Relaxed surfaces of K2MgSiO4 (Pca21)

Miller indices refer to the conventional cell with roughly a = 11.1 Å, b = 5.5 Å, c = 15.8 Å. A slab's termination, or an adsorbate's site, needn't be the most stable one. Unless it was free, the lattice is the bulk crystal's, which may come from another functional.

A (012) slab (48 K, 24 Mg, 96 O and 24 Si atoms), relaxed in r2SCAN with the first 70 atoms held:
192
Lattice="10.9427 0 0 0 19.0388 0 0 0 28.7795" pbc="T T F"
K 10.813 3.14 12.002
K 5.601 12.659 12.002
K 5.342 3.098 12.062
K 0.129 12.617 12.062
K 2.899 7.671 12.249
K 2.573 17.191 12.249
Mg 8.321 4.828 12.996
Mg 8.093 14.347 12.996
Mg 5.573 9.478 13.089
Mg 10.841 18.998 13.089
O 9.041 0.651 13.24
O 4.537 5.574 13.201
O 10.804 7.504 13.235
Mg 0.102 9.422 13.17
O 7.373 10.171 13.24
O 0.935 15.093 13.201
O 5.61 17.024 13.235
Mg 5.369 18.941 13.17
O 7.751 2.999 13.292
Mg 2.849 4.612 13.305
O 8.663 12.519 13.292
Mg 2.622 14.132 13.305
O 1.15 1.371 13.554
O 4.322 10.891 13.554
O 7.091 6.134 13.714
O 9.323 15.653 13.714
O 3.57 0.282 13.768
O 1.902 9.801 13.768
O 10.008 5.062 13.935
O 6.406 14.581 13.935
Si 8.043 1.612 14.108
Si 8.371 11.131 14.108
O 3.212 2.925 14.188
Si 5.549 6.354 14.226
O 5.224 7.96 14.248
O 2.26 12.444 14.188
Si 10.865 15.873 14.226
O 0.247 17.48 14.248
O 6.621 0.825 14.336
O 1.62 5.736 14.284
Si 0.078 6.293 14.314
O 9.793 10.344 14.336
O 3.852 15.255 14.284
Si 5.394 15.812 14.314
Si 2.572 1.428 14.371
Si 2.9 10.947 14.371
K 8.324 8.1 15.205
K 8.09 17.619 15.205
K 5.606 3.155 15.348
K 10.808 12.674 15.348
K 0.135 3.123 15.393
K 5.337 12.643 15.393
O 8.683 1.955 15.576
K 2.853 7.812 15.616
O 7.731 11.475 15.576
K 2.618 17.332 15.616
O 5.333 5.758 15.735
O 0.139 15.277 15.735
O 10.695 6.866 15.815
O 5.719 16.385 15.815
O 2.28 1.14 15.955
O 3.191 10.659 15.955
K 8.37 4.89 16.232
K 8.044 14.409 16.232
K 10.813 0.019 16.471
K 0.129 9.496 16.531
K 5.601 9.538 16.471
K 5.342 19.015 16.531
K 2.899 4.55 16.718
K 2.573 14.07 16.718
K 2.739 1.226 7.997
K 2.732 10.745 7.997
O 4.428 8.734 8.623
O 1.044 18.254 8.623
O 5.441 1.113 8.682
O 0.03 10.632 8.682
Mg 10.821 3.201 8.829
O 7.764 6.052 8.798
Mg 8.221 7.852 8.789
Mg 5.593 12.72 8.829
O 8.65 15.571 8.798
Mg 8.193 17.372 8.789
Mg 5.403 2.962 8.972
O 9.051 3.654 8.972
O 1.233 4.455 9.045
Mg 0.069 12.481 8.972
O 7.363 13.174 8.972
O 4.238 13.974 9.045
Mg 2.984 7.651 9.084
Mg 2.488 17.171 9.084
O 3.627 3.355 9.399
O 1.844 12.875 9.399
O 9.87 8.343 9.539
O 6.964 9.064 9.473
O 6.544 17.862 9.539
O 9.45 18.584 9.473
O 0.329 1.546 9.597
O 5.143 11.066 9.597
Si 8.067 4.727 9.673
O 1.572 8.715 9.707
Si 5.408 9.45 9.714
Si 8.347 14.246 9.673
O 3.9 18.234 9.707
Si 0.063 18.969 9.714
Si 0.099 9.437 9.789
Si 5.372 18.956 9.789
Si 2.59 4.491 9.942
O 3.21 5.998 9.887
Si 2.882 14.01 9.942
O 2.261 15.517 9.887
O 6.649 3.936 9.952
O 9.765 13.456 9.952
K 8.099 1.579 10.534
K 8.315 11.098 10.534
K 0.118 6.297 10.688
K 5.663 6.331 10.738
K 5.354 15.816 10.688
K 10.751 15.85 10.738
O 8.671 5.184 11.132
O 7.743 14.703 11.132
K 2.64 1.369 11.239
O 5.011 8.986 11.244
K 2.831 10.889 11.239
O 0.46 18.505 11.244
O 5.548 0.536 11.305
O 10.866 10.055 11.305
O 2.238 4.162 11.507
O 3.234 13.681 11.507
K 8.423 7.959 11.912
K 7.991 17.478 11.912
Mg 8.34 1.704 17.429
Mg 8.074 11.224 17.429
Mg 5.645 6.331 17.551
Mg 0.032 6.365 17.644
Mg 5.44 15.884 17.644
Mg 10.769 15.85 17.551
Mg 2.849 1.49 17.792
O 10.639 4.463 17.786
O 7.447 7.058 17.757
O 8.715 9.446 17.849
Mg 2.622 11.009 17.792
O 5.775 13.982 17.786
O 8.967 16.578 17.757
O 7.699 18.965 17.849
O 4.587 2.383 17.904
O 7.158 3.145 17.885
O 0.884 11.902 17.904
O 9.256 12.664 17.885
O 1.876 6.716 18.102
O 3.596 16.235 18.102
O 4.397 7.687 18.154
O 1.074 17.206 18.154
O 10.042 1.917 18.349
O 6.372 11.436 18.349
O 1.601 2.733 18.603
O 3.871 12.252 18.603
Si 5.752 3.234 18.718
Si 8.355 8.078 18.696
O 2.402 9.292 18.685
Si 10.662 12.753 18.718
Si 8.059 17.597 18.696
O 3.069 18.812 18.685
Si 0.032 3.204 18.789
O 5.312 4.826 18.752
Si 5.439 12.723 18.789
O 0.159 14.345 18.752
Si 2.911 7.729 18.871
Si 2.561 17.249 18.871
O 9.808 7.3 18.961
O 6.606 16.82 18.961
K 8.389 4.954 19.504
K 8.025 14.473 19.504
K 5.356 0.165 19.84
K 0.115 9.685 19.84
K 0.536 0.305 19.89
K 4.935 9.825 19.89
O 7.588 8.434 20.088
O 8.826 17.953 20.088
O 5.939 2.685 20.232
K 3.188 4.104 20.156
O 10.475 12.204 20.232
K 2.283 13.624 20.156
O 10.659 3.619 20.33
O 5.756 13.138 20.33
O 3.024 7.3 20.438
O 2.447 16.82 20.438
K 8.417 1.621 20.508
K 7.997 11.14 20.508
K 5.58 6.746 20.587
K 10.834 16.266 20.587
K 0.595 6.148 20.658
K 4.876 15.667 20.658

A (010) slab (32 K, 16 Mg, 64 O and 16 Si atoms), relaxed in r2SCAN with the first 40 atoms held:
128
Lattice="10.9427 0 0 0 15.6086 0 0 0 26.3886" pbc="T T F"
O 8.683 1.073 11.315
O 7.731 8.877 11.315
O 10.804 4.281 11.67
O 5.61 12.086 11.67
O 2.28 0.621 12.093
O 3.191 8.425 12.093
O 5.224 5.235 12.238
O 0.247 13.039 12.238
O 4.537 2.679 12.747
O 0.935 10.484 12.747
O 7.091 3.432 12.847
O 9.323 11.236 12.847
K 8.324 5.898 12.943
K 8.09 13.702 12.943
Mg 8.321 1.95 13.006
Mg 8.093 9.755 13.006
Si 5.549 3.906 13.141
Si 10.865 11.71 13.141
Si 0.078 3.906 13.248
K 0.129 7.801 13.231
K 5.601 7.801 13.158
Si 5.394 11.71 13.248
K 5.342 15.606 13.231
K 10.813 15.606 13.158
Mg 2.849 1.95 13.383
K 2.853 5.898 13.445
Mg 2.622 9.755 13.383
K 2.618 13.702 13.445
O 1.62 3.432 13.542
O 3.852 11.236 13.542
O 10.008 2.679 13.642
O 6.406 10.484 13.642
O 10.695 5.235 14.15
O 5.719 13.039 14.15
O 7.751 0.621 14.296
O 8.663 8.425 14.296
O 5.333 4.281 14.719
O 0.139 12.086 14.719
O 3.212 1.073 15.073
O 2.26 8.877 15.073
O 9.924 3.299 7.738
K 8.656 6.118 7.72
O 6.49 11.103 7.738
K 7.758 13.922 7.72
O 1.754 3.438 7.838
O 3.717 11.242 7.838
Si 0.31 4.035 8.048
Si 5.162 11.839 8.048
K 2.858 6.074 8.153
K 2.613 13.878 8.153
Mg 3.407 2.797 8.633
O 0.214 5.493 8.633
Mg 2.065 10.601 8.633
O 5.257 13.297 8.633
O 7.803 0.531 8.889
K 10.44 0.995 8.924
O 8.611 8.335 8.889
K 5.974 8.799 8.924
O 4.574 4.158 9.217
O 0.897 11.962 9.217
O 3.166 1.185 9.588
O 2.305 8.989 9.588
O 4.275 7.224 9.941
O 1.196 15.028 9.941
O 7.265 6.397 10.144
O 9.149 14.201 10.144
K 8.528 3.561 10.276
Mg 5.398 5.649 10.319
Si 8.31 7.683 10.336
K 7.886 11.365 10.276
Mg 0.073 13.453 10.319
Si 8.104 15.487 10.336
K 5.711 1.8 10.429
K 10.704 9.604 10.429
Si 2.549 0.035 10.617
Mg 0.125 5.905 10.592
Si 2.922 7.839 10.617
Mg 5.346 13.709 10.592
O 1.877 6.588 10.8
O 3.594 14.392 10.8
O 9.681 7.116 11.038
O 6.733 14.92 11.038
K 2.667 3.923 11.164
K 2.804 11.728 11.164
K 8.138 3.923 15.225
K 8.276 11.728 15.225
O 4.21 7.116 15.351
O 1.262 14.92 15.351
O 7.349 6.588 15.589
O 9.065 14.392 15.589
Si 8.021 0.035 15.771
Mg 5.597 5.905 15.797
Si 8.393 7.839 15.771
Mg 10.817 13.709 15.797
K 0.239 1.8 15.959
K 5.232 9.604 15.959
K 3.056 3.561 16.112
Mg 10.869 5.649 16.069
Si 2.839 7.683 16.053
K 2.415 11.365 16.112
Mg 5.545 13.453 16.069
Si 2.633 15.487 16.053
O 1.793 6.397 16.245
O 3.678 14.201 16.245
O 9.747 7.224 16.447
O 6.667 15.028 16.447
O 8.638 1.185 16.801
O 7.776 8.989 16.801
O 10.045 4.158 17.172
O 6.369 11.962 17.172
O 2.331 0.531 17.499
K 4.969 0.995 17.465
O 3.14 8.335 17.499
K 0.502 8.799 17.465
Mg 8.878 2.797 17.756
O 5.686 5.493 17.756
Mg 7.536 10.601 17.756
O 10.728 13.297 17.756
K 8.329 6.074 18.236
K 8.085 13.878 18.236
Si 5.781 4.035 18.34
Si 10.633 11.839 18.34
O 7.225 3.438 18.55
O 9.189 11.242 18.55
O 4.453 3.299 18.651
K 3.185 6.118 18.669
O 1.018 11.103 18.651
K 2.286 13.922 18.669

A (012) slab (48 K, 24 Mg, 96 O and 24 Si atoms), relaxed in r2SCAN with the first 70 atoms held:
192
Lattice="10.9427 0 0 0 19.0388 0 0 0 28.9663" pbc="T T F"
K 10.813 0.019 12.189
K 0.129 9.496 12.249
K 5.601 9.538 12.189
K 5.342 19.015 12.249
K 2.899 4.55 12.436
K 2.573 14.07 12.436
Mg 8.321 1.707 13.183
Mg 8.093 11.226 13.183
Mg 5.573 6.357 13.276
Mg 10.841 15.877 13.276
O 4.537 2.453 13.388
O 10.804 4.383 13.422
Mg 0.102 6.301 13.357
O 7.373 7.049 13.426
O 0.935 11.972 13.388
O 5.61 13.902 13.422
Mg 5.369 15.82 13.357
O 9.041 16.569 13.426
Mg 2.849 1.491 13.492
O 8.663 9.398 13.479
Mg 2.622 11.011 13.492
O 7.751 18.917 13.479
O 4.322 7.769 13.74
O 1.15 17.289 13.74
O 7.091 3.013 13.901
O 9.323 12.532 13.901
O 1.902 6.68 13.955
O 3.57 16.199 13.955
O 10.008 1.941 14.121
O 6.406 11.46 14.121
Si 8.371 8.01 14.295
Si 8.043 17.529 14.295
Si 5.549 3.233 14.413
O 5.224 4.839 14.435
O 2.26 9.323 14.375
Si 10.865 12.752 14.413
O 0.247 14.359 14.435
O 3.212 18.842 14.375
O 1.62 2.615 14.471
Si 0.078 3.171 14.501
O 9.793 7.223 14.523
O 3.852 12.134 14.471
Si 5.394 12.691 14.501
O 6.621 16.742 14.523
Si 2.9 7.826 14.558
Si 2.572 17.345 14.558
K 8.324 4.979 15.392
K 8.09 14.498 15.392
K 5.606 0.034 15.535
K 10.808 9.553 15.535
K 0.135 0.002 15.58
K 5.337 9.522 15.58
K 2.853 4.691 15.803
O 7.731 8.354 15.763
K 2.618 14.211 15.803
O 8.683 17.873 15.763
O 5.333 2.637 15.922
O 0.139 12.156 15.922
O 10.695 3.745 16.002
O 5.719 13.264 16.002
O 3.191 7.538 16.142
O 2.28 17.057 16.142
K 8.37 1.768 16.418
K 8.044 11.288 16.418
K 0.129 6.375 16.718
K 5.601 6.417 16.658
K 5.342 15.894 16.718
K 10.813 15.936 16.658
K 2.899 1.429 16.904
K 2.573 10.948 16.904
K 5.363 2.616 7.995
K 2.689 16.988 8.102
K 2.687 7.502 8.163
O 8.377 12.164 8.745
O 5.313 16.673 8.704
O 7.771 2.813 8.783
O 4.564 5.213 8.752
O 0.035 7.311 8.816
O 1.108 15.042 8.81
Mg 5.46 9.47 9.028
Mg 10.841 19.036 9.008
Mg 8.306 4.601 9.062
O 4.103 10.734 9.133
Mg 8.148 13.994 9.063
O 1.282 1.237 9.169
Mg 0.031 9.163 9.191
O 9.108 0.494 9.334
Mg 2.477 13.875 9.296
Mg 2.989 4.416 9.365
Mg 5.363 18.395 9.44
O 5.019 7.701 9.48
O 3.607 0.006 9.606
O 7.008 5.823 9.636
O 9.479 15.21 9.611
O 1.796 9.546 9.669
O 7.096 9.941 9.698
O 0.236 17.34 9.698
Si 7.991 1.549 9.805
O 3.415 2.668 9.83
O 9.949 5.038 9.815
Si 5.425 6.152 9.803
O 6.547 0.754 9.886
Si 8.276 11.038 9.899
O 6.581 14.619 9.903
Si 0.06 15.712 9.865
O 1.622 5.502 9.979
Si 0.126 6.2 10.006
O 9.678 10.191 10.027
O 2.074 12.217 9.996
O 3.918 14.828 10.045
Si 5.335 15.642 9.977
Si 2.641 1.241 10.066
Si 2.795 10.767 10.106
K 8.225 17.299 10.763
K 8.299 7.891 10.868
K 0.074 3.01 11.012
K 5.381 12.515 10.958
K 10.679 12.642 11.058
K 5.754 3.183 11.226
O 8.387 2.159 11.273
O 7.994 11.791 11.326
O 5.476 16.583 11.343
O 5.012 5.82 11.365
O 0.444 15.348 11.419
K 2.588 17.176 11.447
O 10.865 6.911 11.467
K 2.838 7.733 11.469
O 2.258 1.1 11.644
O 3.242 10.535 11.664
K 8.452 4.864 12.231
K 8.03 14.31 12.257
Mg 8.126 8.134 17.62
Mg 8.352 17.674 17.646
Mg 10.784 12.707 17.748
O 10.622 1.32 17.832
Mg 5.658 3.175 17.778
O 8.969 13.394 17.835
Mg 0.038 3.224 17.852
O 7.462 3.921 17.878
Mg 5.41 12.766 17.886
O 7.885 15.835 17.903
O 4.496 18.475 17.891
O 7.086 0.028 18
O 8.714 6.309 17.954
Mg 2.591 7.917 17.99
O 9.287 9.636 17.979
O 5.79 10.858 17.962
Mg 2.867 17.432 17.954
O 0.816 8.705 18.06
O 3.523 13.069 18.239
O 1.066 14.148 18.202
O 1.891 3.56 18.281
O 4.394 4.545 18.303
O 6.355 8.262 18.384
O 3.879 9.145 18.706
O 3.164 15.678 18.664
O 1.542 18.609 18.691
Si 8.352 4.956 18.83
O 2.383 6.155 18.797
Si 8.112 14.453 18.775
O 9.913 17.985 18.771
Si 5.679 0.073 18.852
Si 5.464 9.545 18.904
Si 10.67 9.66 18.886
O 0.294 11.208 18.912
Si 0.045 0.182 18.973
O 5.354 1.694 19.044
Si 2.912 4.611 19.028
O 6.616 13.799 19.02
Si 2.54 14.178 18.95
O 9.804 4.187 19.115
K 8.397 1.78 19.682
K 7.854 11.434 19.815
K 0.113 6.669 20.003
K 0.448 16.148 20.034
K 4.882 6.783 20.089
O 7.568 5.314 20.206
O 8.904 14.741 20.171
K 2.987 1.132 20.252
K 3.182 11.252 20.317
O 5.796 18.339 20.266
O 10.909 0.855 20.445
O 10.316 9.092 20.358
K 5.069 15.61 20.377
O 5.815 9.806 20.46
O 2.362 13.917 20.535
O 3.029 4.234 20.605
K 7.912 8.055 20.725
K 8.143 17.24 20.658
K 5.564 3.679 20.807
K 10.899 12.987 20.824
K 0.55 3.301 20.983

A (101) slab (32 K, 16 Mg, 64 O and 16 Si atoms), relaxed in r2SCAN with the first 68 atoms held:
128
Lattice="5.4509 0 0 0 19.0623 0 0 0 33.4262" pbc="T T F"
K 2.429 7.853 12.206
K 0.037 3.069 12.26
K 0.037 12.749 12.472
K 3.022 17.571 12.473
O 3.203 4.263 12.985
O 5.103 8.932 13.011
O 5.004 0.41 13.14
O 3.048 14.856 13.159
K 5.2 6.205 13.417
K 2.698 11.018 13.363
K 2.698 1.642 13.583
K 0.251 15.871 13.609
Si 2.565 4.658 14.445
O 2.403 6.283 14.524
Si 5.397 9.429 14.546
O 1.101 3.941 14.591
O 5.004 11.014 14.671
Si 2.886 14.377 14.713
O 1.525 18.618 14.712
Si 5.397 19.05 14.673
O 1.879 13.091 14.834
O 1.525 9.246 14.939
O 4.495 17.774 15.17
O 4.35 13.996 15.337
O 3.572 4.106 15.613
Mg 2.676 7.851 15.623
O 4.495 8.527 15.575
Mg 0.188 12.58 15.634
O 2.248 15.615 15.582
O 5.103 1.26 15.664
Mg 5.263 3.179 15.82
Mg 2.676 17.499 15.79
K 5.414 6.21 16.74
K 3.022 10.993 16.686
K 2.429 1.65 16.953
K 5.414 15.889 16.952
O 2.248 7.404 17.465
O 0.348 12.073 17.491
O 0.447 3.551 17.621
O 2.403 17.997 17.639
K 2.753 14.159 17.843
K 0.251 9.346 17.897
K 2.753 4.782 18.063
K 5.2 19.012 18.089
Si 2.886 7.799 18.925
O 3.048 9.424 19.005
Si 0.054 12.57 19.026
O 4.35 7.082 19.071
O 3.926 2.696 19.192
Si 0.054 3.128 19.153
O 0.447 14.155 19.151
Si 2.565 17.518 19.193
O 3.572 16.231 19.314
O 3.926 12.387 19.419
O 0.956 1.853 19.65
O 1.101 17.137 19.817
O 0.348 4.401 20.144
O 1.879 7.247 20.093
Mg 2.775 10.992 20.103
O 0.956 11.668 20.055
Mg 5.263 15.721 20.114
O 3.203 18.756 20.062
Mg 2.775 1.578 20.27
Mg 0.188 6.32 20.3
K 0.037 9.351 21.22
K 2.429 14.134 21.166
K 3.022 4.79 21.433
K 0.037 19.03 21.432
K 0.027 18.877 7.933
K 3.001 5.084 8.093
K 2.3 14.293 8.309
O 2.245 1.078 8.463
O 0.257 5.713 8.471
O 0.441 16.298 8.582
O 2.356 11.68 8.709
K 2.538 8.398 8.784
K 0.304 3.103 9.097
K 5.174 12.16 9.124
K 2.678 17.579 9.269
Si 2.876 1.519 9.899
O 3.034 3.156 9.994
Si 0.017 6.243 9.997
O 4.364 0.833 10.089
Si 0.047 15.909 10.119
O 0.496 7.792 10.23
O 3.902 15.528 10.235
Si 2.544 11.261 10.266
O 3.86 6.134 10.397
O 3.586 10.002 10.442
O 0.944 14.636 10.654
O 0.874 5.263 11.032
O 1.121 10.831 10.96
O 1.892 0.977 11.11
Mg 5.278 9.387 11.128
O 3.191 12.52 11.108
O 0.375 17.206 11.101
Mg 2.746 4.718 11.153
Mg 0.193 0.057 11.336
Mg 2.769 14.38 11.324
O 3.236 10.494 21.93
O 5.003 6.739 22.073
O 5.091 15.439 22.079
O 2.856 1.945 22.167
K 2.807 17.27 22.281
K 5.275 12.411 22.575
K 0.244 3.219 22.723
K 2.605 7.822 22.845
O 2.452 12.578 23.331
Si 2.639 10.939 23.385
Si 5.318 6.274 23.615
O 1.18 10.248 23.583
Si 2.948 1.537 23.749
O 1.358 5.599 23.657
Si 5.436 15.763 23.654
O 2.153 0.102 24.016
O 4.257 5.107 24.009
O 1.564 15.476 23.977
O 5.147 17.357 23.954
O 4.513 1.289 24.105
Mg 2.795 14.087 24.334
Mg 0.334 0.018 24.413
O 5.199 7.592 24.55
O 3.692 10.543 24.543
O 2.251 2.686 24.645
Mg 2.595 4.539 24.593
Mg 5.223 9.453 24.557
O 4.456 14.906 24.635
K 3.042 17.151 25.502

A (201) slab (32 K, 16 Mg, 64 O and 16 Si atoms), relaxed in r2SCAN with the first 46 atoms held:
128
Lattice="5.4509 0 0 0 33.0795 0 0 0 25.4721" pbc="T T F"
K 0.251 2.665 10.983
K 5.2 19.205 10.983
Mg 2.676 11.085 11.163
Mg 2.775 27.624 11.163
O 0.348 5.4 11.331
O 5.103 21.94 11.331
O 4.35 0.168 11.5
O 1.101 16.708 11.5
Si 2.886 0.898 11.553
Si 2.565 17.438 11.553
K 5.414 9.22 11.846
O 5.103 13.837 11.807
K 0.037 25.76 11.846
O 0.348 30.377 11.807
O 3.048 2.44 12.07
O 2.403 18.98 12.07
K 2.753 7.313 12.235
K 2.698 23.853 12.235
O 1.879 0.05 12.529
Mg 5.263 15.642 12.477
O 3.572 16.59 12.529
Mg 0.188 32.181 12.477
Si 0.054 5.463 12.943
Si 5.397 22.003 12.943
O 2.403 11.063 13.078
O 3.048 27.603 13.078
K 2.429 13.862 13.153
K 3.022 30.402 13.153
O 3.926 5.18 13.272
O 1.525 21.72 13.272
O 0.447 6.955 13.493
O 5.004 23.495 13.493
Mg 2.775 3.652 13.552
Mg 2.676 20.192 13.552
O 0.956 4.316 13.69
O 4.495 20.856 13.69
K 5.2 11.918 13.786
K 0.251 28.458 13.786
K 0.037 1.77 14.183
O 3.572 8.91 14.212
K 5.414 18.31 14.183
O 1.879 25.45 14.212
O 0.447 15.512 14.311
O 5.004 32.052 14.311
Si 2.565 10.181 14.444
Si 2.886 26.721 14.444
O 1.666 3.169 7.721
O 3.785 19.709 7.721
O 3.089 9.22 7.916
O 2.362 25.76 7.916
O 4.688 2.117 8.007
Si 0.147 3.415 7.997
K 0.275 9.117 7.952
O 0.763 18.657 8.007
Si 5.304 19.955 7.997
K 5.176 25.656 7.952
K 3.198 11.75 8.276
K 2.252 28.29 8.276
Mg 2.878 2.008 8.544
Mg 2.573 18.548 8.544
O 5.034 4.733 8.579
O 0.417 21.272 8.579
O 1.822 7.105 9.09
O 4.99 13.711 9.127
K 5.446 16.183 9.129
O 3.629 23.645 9.09
O 0.461 30.251 9.127
K 0.005 32.723 9.129
Si 2.882 8.354 9.265
Si 2.569 24.893 9.265
Mg 0.194 6.376 9.672
Mg 5.257 22.916 9.672
O 4.276 7.669 9.814
O 1.175 24.209 9.814
O 2.308 0.922 9.959
O 3.143 17.462 9.959
K 2.791 14.634 10.187
K 2.66 31.174 10.187
K 3.011 5.025 10.427
O 1.545 12.493 10.441
K 2.44 21.565 10.427
O 3.905 29.033 10.441
O 2.288 9.326 10.454
Si 5.403 12.878 10.479
O 3.163 25.866 10.454
Si 0.047 29.418 10.479
O 4.49 11.535 10.634
O 0.961 28.075 10.634
O 1.067 9.659 14.836
O 4.384 26.199 14.836
Mg 5.242 8.143 14.894
Mg 0.209 24.683 14.894
O 3.272 2.662 15.129
O 2.179 19.202 15.129
O 3.91 14.171 15.438
O 1.54 30.711 15.438
K 2.466 6.661 15.493
K 2.985 23.201 15.493
O 3.18 11.124 15.654
Si 5.427 14.749 15.68
K 2.721 16.523 15.701
O 2.27 27.664 15.654
Si 0.024 31.288 15.68
K 2.73 33.063 15.701
O 0.933 13.446 15.934
O 4.518 29.985 15.934
Mg 2.7 12.892 16.058
Mg 2.751 29.432 16.058
K 5.394 4.587 16.174
K 0.056 21.127 16.174
O 1.198 2.208 16.672
Si 2.702 2.878 16.675
O 5.022 7.409 16.654
O 4.253 18.748 16.672
Si 2.749 19.418 16.675
O 0.429 23.949 16.654
O 0.028 15.848 16.873
O 5.423 32.388 16.873
O 2.667 4.459 17.033
K 5.234 10.081 17.035
O 2.784 20.998 17.033
K 0.217 26.621 17.035
Mg 5.31 1.125 17.404
Mg 0.141 17.665 17.404
O 3.666 1.982 17.646
O 1.785 18.522 17.646
K 3.816 6.176 18.442
K 1.635 22.716 18.442
